Relaxed structures: P63/mmc NiSb(10-11) on R-3m RbNdO2(10-14)

6 cells of NiSb(10-11) on 5 of RbNdO2(10-14), with [01-1-1] along [3-2-1-1]; the film is strained by +0.9% and −3.0% in the plane and +1.1% along its normal. The learned potential PET-MAD placed the film on the substrate, for up to three pairs of terminations. DFT then relaxed up to 6 Å on each side of the interface, with the rest of the substrate held and the rest of the film rigid, and the same atoms of each slab alone.

The interface (35 Nd, 60 Ni, 70 O, 35 Rb and 60 Sb atoms), relaxed in r2SCAN+rVV10:
260
Lattice="3.6339 7.7528 0 -14.5355 7.7528 0 0 0 44.8" pbc="T T F"
Rb -7.263 5.157 6.659
Rb -3.629 5.157 6.659
Rb 0.005 5.157 6.659
Rb -10.897 12.909 6.659
Rb -7.263 12.909 6.659
O -12.72 7.481 6.886
O -9.087 7.481 6.886
O -5.453 7.481 6.886
O -1.819 7.481 6.886
O 1.815 7.481 6.886
Nd -0.003 1.206 7.009
Nd -10.904 8.959 7.009
Nd -7.27 8.959 7.009
Nd -3.636 8.959 7.009
Nd -0.002 8.959 7.009
O -1.818 2.878 7.202
O -12.72 10.631 7.202
O -9.086 10.631 7.202
O -5.452 10.631 7.202
O -1.818 10.631 7.202
O 0.001 1.465 9.358
O -10.9 9.218 9.358
O -7.267 9.218 9.358
O -3.633 9.218 9.358
O 0.001 9.218 9.358
Nd -5.454 3.103 9.587
Nd -1.82 3.103 9.587
Rb -12.715 6.902 9.641
Rb -9.081 6.902 9.641
Rb -5.447 6.902 9.641
Rb -1.813 6.902 9.641
Rb 1.82 6.902 9.641
Nd -12.721 10.856 9.587
Nd -9.088 10.856 9.587
Nd -5.454 10.856 9.587
O -7.268 4.665 9.868
O -3.634 4.665 9.868
O 0 4.665 9.868
O -10.902 12.418 9.868
O -7.268 12.418 9.868
O -5.451 3.244 12.109
O -1.817 3.244 12.109
O -12.719 10.997 12.109
O -9.085 10.997 12.109
O -5.451 10.997 12.109
Rb 0 0.94 12.345
Nd -7.268 4.816 12.345
Nd -3.634 4.816 12.345
Nd 0 4.816 12.345
Rb -10.902 8.693 12.345
Rb -7.268 8.693 12.345
Rb -3.634 8.693 12.345
Rb 0 8.693 12.345
Nd -10.902 12.569 12.345
Nd -7.268 12.569 12.345
O -9.085 6.388 12.581
O -5.451 6.388 12.581
O -1.817 6.388 12.581
O 1.817 6.388 12.581
O -9.085 14.141 12.581
O -7.268 4.948 14.755
O -3.634 4.948 14.755
O 0 4.948 14.755
O -10.902 12.701 14.755
O -7.268 12.701 14.755
Rb -1.817 2.643 14.991
Nd -9.085 6.519 14.991
Nd -5.451 6.519 14.991
Nd -1.817 6.52 14.991
Nd 1.817 6.519 14.991
Rb -12.719 10.396 14.991
Rb -9.085 10.396 14.991
Rb -5.451 10.396 14.991
Rb -1.817 10.396 14.991
Nd -9.085 14.272 14.991
O 0 0.338 15.227
O -10.902 8.091 15.227
O -7.268 8.091 15.227
O -3.634 8.091 15.227
O 0 8.091 15.227
O -9.085 6.651 17.401
O -5.451 6.651 17.401
O -1.817 6.651 17.401
O 1.817 6.651 17.401
O -9.085 14.404 17.401
Nd 0 0.47 17.637
Rb -7.268 4.346 17.637
Rb -3.634 4.346 17.637
Rb 0 4.346 17.637
Nd -10.902 8.223 17.637
Nd -7.268 8.223 17.637
Nd -3.634 8.223 17.637
Nd 0 8.223 17.637
Rb -10.902 12.099 17.637
Rb -7.268 12.099 17.637
O -1.817 2.042 17.873
O -12.719 9.794 17.873
O -9.085 9.794 17.873
O -5.451 9.794 17.873
O -1.817 9.794 17.873
O -0.03 0.565 20.046
O -10.882 8.347 20.034
O -7.256 8.373 20.027
O -3.63 8.351 20.039
O 0.012 8.318 20.051
Rb -5.454 6.022 20.219
Rb -1.858 6.016 20.178
Nd -1.831 2.117 20.296
Rb 1.82 6.034 20.338
Rb -9.061 6.085 20.313
Nd -12.715 9.878 20.281
Nd -9.067 9.914 20.273
Nd -5.435 9.928 20.288
Nd -1.816 9.857 20.341
Rb -9.085 13.805 20.357
O -0.018 3.698 20.482
O -3.642 3.647 20.6
O -10.904 11.498 20.606
O -7.263 11.542 20.58
O -3.574 11.455 20.589
O -12.727 10.018 22.566
O -9.007 10.06 22.599
O -5.443 10.142 22.587
O -1.791 5.378 22.728
O -1.813 2.27 22.846
Nd -0.016 3.896 22.802
O -5.471 5.358 22.789
Nd -7.236 3.904 22.941
Nd -3.638 4.023 22.929
O -1.823 9.953 22.916
Nd -7.253 11.589 22.927
O -9.077 5.526 23.041
Rb -3.69 7.671 23.028
Rb 3.533 7.676 23.049
Rb -7.176 7.848 22.953
Nd -10.873 11.44 22.95
Rb -0.053 7.643 23.09
Rb -11.018 7.81 23.056
O -9.123 13.152 23.152
O 1.845 5.24 23.273
Ni -1.724 2.343 24.72
Ni -9.003 5.997 24.794
Ni -1.761 9.726 24.86
Ni -9.059 13.33 25.022
Ni 1.864 4.64 25.094
Ni -5.507 8.31 25.625
Sb -2.449 5.38 26.073
Sb -9.702 9.245 26.094
Sb -6.102 10.552 26.129
Sb -6.054 3.985 26.212
Sb -13.268 7.855 26.185
Sb 0.099 3.311 26.311
Sb 1.24 6.7 26.275
Sb -3.446 2.048 26.483
Ni -4.803 6.199 26.546
Sb -7.301 7.035 26.514
Ni -1.071 7.572 26.532
Ni -12.072 10.15 26.499
Ni -8.391 11.42 26.549
Ni -1.05 1.062 26.606
Sb -10.752 5.904 26.567
Sb -3.327 8.504 26.555
Sb -10.723 12.325 26.609
Ni -8.396 4.819 26.676
Ni -4.052 4.17 27.821
Ni -0.49 5.411 27.755
Ni -11.305 8.079 27.818
Ni -7.747 9.28 27.794
Ni -4.082 10.578 27.899
Ni -11.327 14.51 27.883
Sb -4.732 6.338 29.028
Sb -1.079 7.6 29.041
Sb -12.004 10.229 29.019
Sb -8.354 11.478 29.046
Sb -1.089 1.184 29.079
Sb -8.369 5.009 29.12
Ni -3.435 2.117 29.207
Ni 0.2 3.421 29.202
Ni -10.7 5.989 29.229
Ni -7.094 7.256 29.21
Ni -3.41 8.567 29.235
Ni -10.688 12.467 29.253
Sb -5.752 3.074 29.488
Sb -2.133 4.371 29.464
Sb 1.476 5.658 29.456
Sb -13.012 6.97 29.48
Sb -9.41 8.245 29.484
Sb -5.794 9.506 29.477
Ni -6.422 5.259 30.683
Ni -2.788 6.551 30.683
Ni 0.846 7.844 30.683
Ni -13.69 9.136 30.683
Ni -10.056 10.428 30.683
Ni -6.422 11.72 30.683
Sb -3.458 2.282 31.862
Sb 0.176 3.575 31.862
Sb -10.725 6.159 31.862
Sb -7.091 7.451 31.862
Sb -3.458 8.743 31.862
Sb -10.725 12.62 31.862
Ni -5.793 3.243 32.111
Ni -2.159 4.535 32.111
Ni 1.475 5.827 32.111
Ni -13.06 7.119 32.111
Ni -9.427 8.411 32.111
Ni -5.793 9.703 32.111
Sb -4.493 5.495 32.36
Sb -0.859 6.787 32.36
Sb 2.775 8.079 32.36
Sb -11.761 9.371 32.36
Sb -8.127 10.663 32.36
Sb -4.493 11.955 32.36
Ni -1.521 2.525 33.513
Ni -8.789 6.401 33.513
Ni -5.155 7.693 33.513
Ni -1.521 8.985 33.513
Ni -12.423 11.569 33.513
Ni -8.789 12.862 33.513
Sb -5.813 3.419 34.738
Sb -2.179 4.712 34.738
Sb 1.454 6.004 34.738
Sb -13.081 7.296 34.738
Sb -9.447 8.588 34.738
Sb -5.813 9.88 34.738
Ni -0.884 0.52 34.964
Ni -8.152 4.396 34.964
Ni -4.518 5.688 34.964
Ni -0.884 6.98 34.964
Ni -11.786 9.565 34.964
Ni -8.152 10.857 34.964
Sb 0.416 2.752 35.157
Sb -6.852 6.628 35.157
Sb -3.218 7.92 35.157
Sb 0.416 9.212 35.157
Sb -10.486 11.796 35.157
Sb -6.852 13.089 35.157
Ni -3.882 3.672 36.375
Ni -0.248 4.964 36.375
Ni -11.15 7.548 36.375
Ni -7.516 8.84 36.375
Ni -3.882 10.133 36.375
Ni -11.15 14.009 36.375
Sb -0.851 0.728 37.603
Ni 0.44 2.892 37.601
Sb -8.119 4.604 37.603
Sb -4.485 5.896 37.603
Ni -6.828 6.769 37.601
Sb -0.851 7.189 37.603
Ni -3.194 8.061 37.601
Ni 0.44 9.353 37.601
Sb -11.753 9.773 37.603
Sb -8.119 11.065 37.603
Ni -10.462 11.937 37.601
Ni -6.828 13.229 37.601
Sb -1.917 3.797 38.098
Sb 1.717 5.09 38.098
Sb -9.184 7.674 38.098
Sb -5.55 8.966 38.098
Sb -1.916 10.258 38.098
Sb -9.184 14.135 38.098

The strained slab of P63/mmc NiSb(10-11) alone (60 Ni and 60 Sb atoms), relaxed in r2SCAN+rVV10:
120
Lattice="3.6339 7.7528 0 -14.5355 7.7528 0 0 0 25.92" pbc="T T F"
Ni -1.782 3.048 6.553
Ni 1.851 4.341 6.553
Ni -9.05 6.925 6.553
Ni -5.417 8.217 6.553
Ni -1.782 9.509 6.553
Ni -9.05 13.386 6.553
Sb -6.022 4.003 7.256
Sb -2.388 5.295 7.256
Sb 1.246 6.587 7.256
Sb -13.29 7.88 7.256
Sb -9.656 9.172 7.256
Sb -6.022 10.464 7.256
Ni -1.072 0.971 7.789
Ni -8.34 4.847 7.789
Ni -4.706 6.14 7.789
Ni -1.072 7.432 7.788
Ni -11.974 10.016 7.788
Ni -8.34 11.308 7.789
Sb -3.424 1.897 7.891
Sb 0.21 3.189 7.891
Sb -10.691 5.774 7.891
Sb -7.057 7.065 7.892
Sb -3.424 8.358 7.891
Sb -10.691 12.234 7.891
Ni -4.072 4.113 9.067
Ni -0.438 5.405 9.066
Ni -11.34 7.989 9.067
Ni -7.706 9.281 9.066
Ni -4.072 10.574 9.067
Ni -11.34 14.45 9.067
Sb -1.079 1.119 10.296
Sb -8.347 4.995 10.296
Sb -4.713 6.287 10.296
Sb -1.079 7.58 10.296
Sb -11.981 10.164 10.296
Sb -8.347 11.456 10.296
Ni -3.421 2.094 10.502
Ni 0.213 3.386 10.502
Ni -10.688 5.971 10.502
Ni -7.054 7.263 10.502
Ni -3.42 8.555 10.502
Ni -10.688 12.431 10.502
Sb -2.132 4.349 10.713
Sb 1.502 5.641 10.713
Sb -9.4 8.225 10.713
Sb -5.766 9.518 10.713
Sb -2.132 10.809 10.713
Sb -9.4 14.686 10.713
Ni -6.415 5.239 11.931
Ni -2.781 6.531 11.931
Ni 0.852 7.823 11.931
Ni -13.683 9.115 11.931
Ni -10.049 10.408 11.931
Ni -6.415 11.7 11.931
Sb -3.451 2.262 13.11
Sb 0.183 3.554 13.11
Sb -10.719 6.139 13.11
Sb -7.085 7.431 13.11
Sb -3.451 8.723 13.11
Sb -10.719 12.599 13.11
Ni -5.786 3.222 13.359
Ni -2.152 4.514 13.359
Ni 1.482 5.806 13.359
Ni -13.054 7.099 13.359
Ni -9.42 8.391 13.359
Ni -5.786 9.683 13.359
Sb -4.486 5.474 13.608
Sb -0.852 6.766 13.608
Sb 2.782 8.059 13.608
Sb -11.754 9.351 13.608
Sb -8.12 10.643 13.608
Sb -4.486 11.935 13.608
Ni -1.514 2.504 14.761
Ni -8.782 6.381 14.761
Ni -5.148 7.673 14.761
Ni -1.514 8.965 14.761
Ni -12.416 11.549 14.761
Ni -8.782 12.841 14.761
Sb -5.806 3.399 15.986
Sb -2.173 4.691 15.986
Sb 1.461 5.983 15.986
Sb -13.074 7.276 15.986
Sb -9.44 8.568 15.986
Sb -5.806 9.86 15.986
Ni -0.877 0.499 16.212
Ni -8.145 4.376 16.212
Ni -4.511 5.668 16.212
Ni -0.877 6.96 16.212
Ni -11.779 9.544 16.212
Ni -8.145 10.837 16.212
Sb 0.423 2.731 16.405
Sb -6.845 6.608 16.405
Sb -3.211 7.9 16.405
Sb 0.423 9.192 16.405
Sb -10.479 11.776 16.405
Sb -6.845 13.068 16.405
Ni -3.875 3.651 17.623
Ni -0.241 4.944 17.623
Ni -11.143 7.528 17.623
Ni -7.509 8.82 17.623
Ni -3.875 10.112 17.623
Ni -11.143 13.989 17.623
Ni 0.446 2.872 18.849
Ni -6.821 6.748 18.849
Ni -3.188 8.04 18.849
Ni 0.446 9.332 18.849
Ni -10.455 11.917 18.849
Ni -6.821 13.209 18.849
Sb -0.844 0.708 18.851
Sb -8.112 4.584 18.851
Sb -4.478 5.876 18.851
Sb -0.844 7.168 18.851
Sb -11.746 9.753 18.851
Sb -8.112 11.045 18.851
Sb -1.91 3.777 19.347
Sb 1.724 5.069 19.347
Sb -9.177 7.654 19.347
Sb -5.544 8.946 19.347
Sb -1.91 10.238 19.347
Sb -9.177 14.114 19.347

The interface (35 Nd, 60 Ni, 70 O, 35 Rb and 60 Sb atoms), relaxed in r2SCAN+rVV10:
260
Lattice="3.6339 7.7528 0 -14.5355 7.7528 0 0 0 46.08" pbc="T T F"
Rb -7.263 5.157 6.912
Rb -3.629 5.157 6.912
Rb 0.005 5.157 6.912
Rb -10.897 12.909 6.912
Rb -7.263 12.909 6.912
O -12.72 7.481 7.139
O -9.087 7.481 7.139
O -5.453 7.481 7.139
O -1.819 7.481 7.139
O 1.815 7.481 7.139
Nd -0.003 1.206 7.262
Nd -10.904 8.959 7.262
Nd -7.27 8.959 7.262
Nd -3.636 8.959 7.262
Nd -0.002 8.959 7.262
O -1.818 2.878 7.454
O -12.72 10.631 7.454
O -9.086 10.631 7.454
O -5.452 10.631 7.454
O -1.818 10.631 7.454
O 0.001 1.465 9.611
O -10.9 9.218 9.611
O -7.267 9.218 9.611
O -3.633 9.218 9.611
O 0.001 9.218 9.611
Nd -5.454 3.103 9.84
Nd -1.82 3.103 9.84
Nd -12.721 10.856 9.84
Nd -9.088 10.856 9.84
Nd -5.454 10.856 9.84
Rb -12.715 6.902 9.894
Rb -9.081 6.902 9.894
Rb -5.447 6.902 9.894
Rb -1.813 6.902 9.894
Rb 1.82 6.902 9.894
O -7.268 4.665 10.12
O -3.634 4.665 10.12
O 0 4.665 10.12
O -10.902 12.418 10.12
O -7.268 12.418 10.12
O -5.451 3.244 12.361
O -1.817 3.244 12.361
O -12.719 10.997 12.361
O -9.085 10.997 12.361
O -5.451 10.997 12.361
Rb 0 0.94 12.597
Nd -7.268 4.816 12.597
Nd -3.634 4.816 12.597
Nd 0 4.816 12.597
Rb -10.902 8.693 12.597
Rb -7.268 8.693 12.597
Rb -3.634 8.693 12.597
Rb 0 8.693 12.597
Nd -10.902 12.569 12.597
Nd -7.268 12.569 12.597
O -9.085 6.388 12.833
O -5.451 6.388 12.833
O -1.817 6.388 12.833
O 1.817 6.388 12.833
O -9.085 14.141 12.833
O -7.268 4.948 15.008
O -3.634 4.948 15.008
O 0 4.948 15.008
O -10.902 12.701 15.008
O -7.268 12.701 15.008
Rb -1.817 2.643 15.243
Nd -9.085 6.519 15.243
Nd -5.451 6.519 15.243
Nd -1.817 6.52 15.243
Nd 1.817 6.519 15.243
Rb -12.719 10.396 15.243
Rb -9.085 10.396 15.243
Rb -5.451 10.396 15.243
Rb -1.817 10.396 15.243
Nd -9.085 14.272 15.243
O 0 0.338 15.479
O -10.902 8.091 15.479
O -7.268 8.091 15.479
O -3.634 8.091 15.479
O 0 8.091 15.479
O -9.085 6.651 17.654
O -5.451 6.651 17.654
O -1.817 6.651 17.654
O 1.817 6.651 17.654
O -9.085 14.404 17.654
Nd 0 0.47 17.89
Rb -7.268 4.346 17.89
Rb -3.634 4.346 17.89
Rb 0 4.346 17.89
Nd -10.902 8.223 17.89
Nd -7.268 8.223 17.89
Nd -3.634 8.223 17.89
Nd 0 8.223 17.89
Rb -10.902 12.099 17.89
Rb -7.268 12.099 17.89
O -1.817 2.042 18.126
O -12.719 9.794 18.126
O -9.085 9.794 18.126
O -5.451 9.794 18.126
O -1.817 9.794 18.126
O -0.002 0.613 20.301
O -7.269 8.344 20.29
O -3.6 8.331 20.302
O -0.005 8.341 20.313
O -10.917 8.359 20.295
Rb -9.088 6.067 20.515
Rb -5.464 6.065 20.527
Nd -1.825 9.901 20.541
Rb -9.075 13.803 20.508
Nd -1.812 2.152 20.58
Rb 1.827 6.042 20.564
Rb -1.82 6.091 20.568
Nd -12.707 9.893 20.556
Nd -9.077 9.886 20.568
Nd -5.454 9.882 20.561
O -10.909 11.489 20.831
O -7.257 11.481 20.801
O -3.627 11.487 20.791
O -3.614 3.765 20.866
O -0.016 3.768 20.918
O -1.825 2.33 22.906
O -12.738 10.031 22.925
O -1.796 10.024 22.902
O -9.078 10.071 22.898
O -5.421 10.054 22.877
Nd -7.298 3.954 23.097
O -5.408 5.378 23.144
Nd -10.84 11.668 23.142
Nd -7.253 11.68 23.112
Nd 0.114 3.742 23.239
Nd -3.754 3.794 23.178
O -9.072 5.395 23.17
O -9.083 13.135 23.151
O 1.767 5.351 23.256
Rb -10.904 7.732 23.335
Rb 3.611 7.704 23.308
Rb -7.263 7.764 23.408
Rb 0.061 7.823 23.395
Rb -3.669 7.858 23.442
O -1.937 5.255 24.282
Sb -1.989 5.009 26.248
Sb -5.713 3.769 26.313
Sb 1.624 6.305 26.261
Sb -5.723 10.292 26.325
Sb -12.929 7.674 26.438
Sb -9.332 9.032 26.402
Sb -1.011 1.983 26.689
Sb -11.888 11.057 26.725
Ni -3.343 2.901 26.772
Ni 0.306 4.147 26.812
Sb -8.264 5.91 26.752
Sb -4.693 7.216 26.819
Ni -7.004 8.104 26.847
Sb -1.063 8.525 26.804
Ni -3.404 9.379 26.825
Sb -8.254 12.387 26.751
Ni -10.601 13.237 26.84
Ni -10.58 6.807 26.869
Ni -4.056 5.03 27.916
Ni -0.415 6.313 27.907
Ni 3.228 7.59 28.037
Ni -4.035 11.498 28.025
Ni -11.309 8.902 28.074
Ni -7.677 10.206 28.054
Sb -3.404 2.849 29.236
Sb 0.231 4.152 29.263
Sb -10.653 6.718 29.294
Sb -7.022 8.008 29.28
Sb -3.391 9.292 29.266
Sb -10.658 13.172 29.276
Ni -1.071 1.908 29.386
Ni -8.314 5.776 29.438
Ni -1.055 8.333 29.442
Ni -11.963 10.957 29.416
Ni -8.313 12.242 29.443
Ni -4.685 7.042 29.45
Sb -5.97 4.79 29.649
Sb 1.275 7.358 29.623
Sb -2.345 6.074 29.653
Sb -13.269 8.689 29.674
Sb -9.617 9.975 29.681
Sb -5.972 11.258 29.661
Ni -1.694 3.9 30.919
Ni 1.933 5.204 30.916
Ni -8.96 7.787 30.925
Ni -5.328 9.08 30.92
Ni -1.694 10.377 30.908
Ni -8.969 14.253 30.916
Sb -1.034 1.714 32.061
Sb -8.302 5.59 32.061
Sb -4.668 6.882 32.061
Sb -1.034 8.174 32.061
Sb -11.936 10.759 32.061
Sb -8.302 12.051 32.061
Ni -5.967 4.63 32.31
Ni -2.333 5.922 32.31
Ni 1.301 7.214 32.31
Ni -13.235 8.506 32.31
Ni -9.601 9.799 32.31
Ni -5.967 11.091 32.31
Sb -3.633 3.67 32.559
Sb 0.001 4.962 32.559
Sb -10.901 7.546 32.559
Sb -7.267 8.839 32.559
Sb -3.633 10.131 32.559
Sb -10.901 14.007 32.559
Ni 0.67 2.77 33.737
Ni -6.598 6.647 33.737
Ni -2.964 7.939 33.737
Ni 0.67 9.231 33.737
Ni -10.232 11.815 33.737
Ni -6.598 13.107 33.737
Sb -5.947 4.456 34.927
Sb -2.313 5.748 34.927
Sb 1.321 7.04 34.927
Sb -13.215 8.333 34.927
Sb -9.581 9.625 34.927
Sb -5.947 10.917 34.927
Ni -3.607 3.5 35.154
Ni 0.027 4.792 35.154
Ni -10.875 7.376 35.154
Ni -7.241 8.668 35.154
Ni -3.607 9.96 35.154
Ni -10.875 13.837 35.154
Sb -1.268 2.526 35.362
Sb -8.535 6.402 35.362
Sb -4.902 7.694 35.362
Sb -1.268 8.987 35.362
Sb -12.169 11.571 35.362
Sb -8.535 12.863 35.362
Ni -0.62 0.338 36.579
Ni -7.888 4.215 36.579
Ni -4.254 5.507 36.579
Ni -0.62 6.799 36.579
Ni -11.522 9.383 36.579
Ni -7.888 10.675 36.579
Sb -3.598 3.285 37.748
Sb 0.036 4.577 37.748
Sb -10.866 7.161 37.748
Sb -7.232 8.453 37.748
Sb -3.598 9.745 37.748
Sb -10.866 13.622 37.748
Ni -1.249 2.358 37.881
Ni -8.517 6.234 37.881
Ni -4.883 7.526 37.881
Ni -1.249 8.819 37.881
Ni -12.151 11.403 37.881
Ni -8.517 12.695 37.881
Sb -6.202 5.396 38.377
Sb -2.568 6.688 38.377
Sb 1.066 7.98 38.377
Sb -13.47 9.272 38.377
Sb -9.836 10.565 38.377
Sb -6.202 11.857 38.377
Ni -5.594 3.168 39.096
Ni -1.96 4.46 39.096
Ni 1.674 5.752 39.096
Ni -12.862 7.044 39.096
Ni -9.228 8.336 39.096
Ni -5.594 9.629 39.096

The strained slab of P63/mmc NiSb(10-11) alone (60 Ni and 60 Sb atoms), relaxed in r2SCAN+rVV10:
120
Lattice="3.6339 7.7528 0 -14.5355 7.7528 0 0 0 25.92" pbc="T T F"
Sb -5.689 3.846 6.578
Sb -2.056 5.138 6.578
Sb 1.579 6.429 6.577
Sb -12.957 7.722 6.578
Sb -9.323 9.015 6.578
Sb -5.689 10.307 6.578
Sb -0.998 2.06 7.041
Sb -8.265 5.937 7.041
Sb -4.631 7.229 7.041
Sb -0.997 8.521 7.041
Sb -11.899 11.105 7.041
Sb -8.265 12.398 7.041
Ni -3.339 2.938 7.075
Ni 0.295 4.23 7.075
Ni -10.606 6.815 7.075
Ni -6.973 8.107 7.076
Ni -3.339 9.399 7.075
Ni -10.607 13.275 7.076
Ni -4.035 5.044 8.264
Ni -0.4 6.336 8.264
Ni 3.233 7.628 8.264
Ni -11.302 8.92 8.264
Ni -7.668 10.213 8.264
Ni -4.034 11.505 8.264
Sb -3.375 2.854 9.511
Sb 0.259 4.146 9.51
Sb -10.643 6.731 9.511
Sb -7.009 8.023 9.511
Sb -3.375 9.315 9.511
Sb -10.643 13.192 9.511
Ni -1.04 1.91 9.699
Ni -8.307 5.787 9.699
Ni -4.673 7.079 9.699
Ni -1.04 8.371 9.699
Ni -11.941 10.955 9.699
Ni -8.307 12.247 9.699
Sb -5.967 4.8 9.904
Sb -2.333 6.092 9.904
Sb 1.301 7.385 9.904
Sb -13.235 8.677 9.904
Sb -9.601 9.969 9.904
Sb -5.967 11.261 9.904
Ni -1.676 3.924 11.165
Ni 1.958 5.216 11.165
Ni -8.944 7.8 11.165
Ni -5.31 9.092 11.165
Ni -1.676 10.384 11.165
Ni -8.944 14.261 11.165
Sb -1.012 1.716 12.312
Sb -8.28 5.593 12.312
Sb -4.646 6.885 12.312
Sb -1.012 8.177 12.312
Sb -11.914 10.761 12.312
Sb -8.28 12.053 12.312
Ni -5.945 4.633 12.562
Ni -2.311 5.925 12.562
Ni 1.323 7.217 12.562
Ni -13.213 8.509 12.562
Ni -9.579 9.801 12.562
Ni -5.945 11.093 12.562
Sb -3.611 3.673 12.81
Sb 0.023 4.965 12.81
Sb -10.878 7.549 12.81
Sb -7.244 8.841 12.81
Sb -3.611 10.133 12.81
Sb -10.878 14.01 12.81
Ni 0.692 2.773 13.989
Ni -6.575 6.649 13.989
Ni -2.942 7.941 13.989
Ni 0.692 9.233 13.989
Ni -10.209 11.818 13.989
Ni -6.575 13.11 13.989
Sb -5.925 4.459 15.179
Sb -2.291 5.751 15.179
Sb 1.343 7.043 15.179
Sb -13.193 8.335 15.179
Sb -9.559 9.627 15.179
Sb -5.925 10.92 15.179
Ni -3.585 3.502 15.406
Ni 0.049 4.795 15.406
Ni -10.853 7.379 15.406
Ni -7.219 8.671 15.406
Ni -3.585 9.963 15.406
Ni -10.853 13.839 15.406
Sb -1.245 2.529 15.613
Sb -8.513 6.405 15.613
Sb -4.879 7.697 15.613
Sb -1.245 8.989 15.613
Sb -12.147 11.573 15.613
Sb -8.513 12.866 15.613
Ni -0.598 0.341 16.831
Ni -7.866 4.217 16.831
Ni -4.232 5.509 16.831
Ni -0.598 6.801 16.831
Ni -11.499 9.386 16.831
Ni -7.866 10.678 16.831
Sb -3.576 3.287 18
Sb 0.058 4.579 18
Sb -10.843 7.164 18
Sb -7.21 8.456 18
Sb -3.576 9.748 18
Sb -10.843 13.624 18
Ni -1.227 2.36 18.133
Ni -8.495 6.237 18.133
Ni -4.861 7.529 18.133
Ni -1.227 8.821 18.133
Ni -12.129 11.405 18.133
Ni -8.495 12.697 18.133
Sb -6.18 5.399 18.629
Sb -2.546 6.691 18.629
Sb 1.088 7.983 18.629
Sb -13.447 9.275 18.629
Sb -9.814 10.567 18.629
Sb -6.18 11.859 18.629
Ni -5.572 3.17 19.348
Ni -1.938 4.463 19.348
Ni 1.696 5.755 19.348
Ni -12.839 7.047 19.348
Ni -9.206 8.339 19.348
Ni -5.572 9.631 19.348
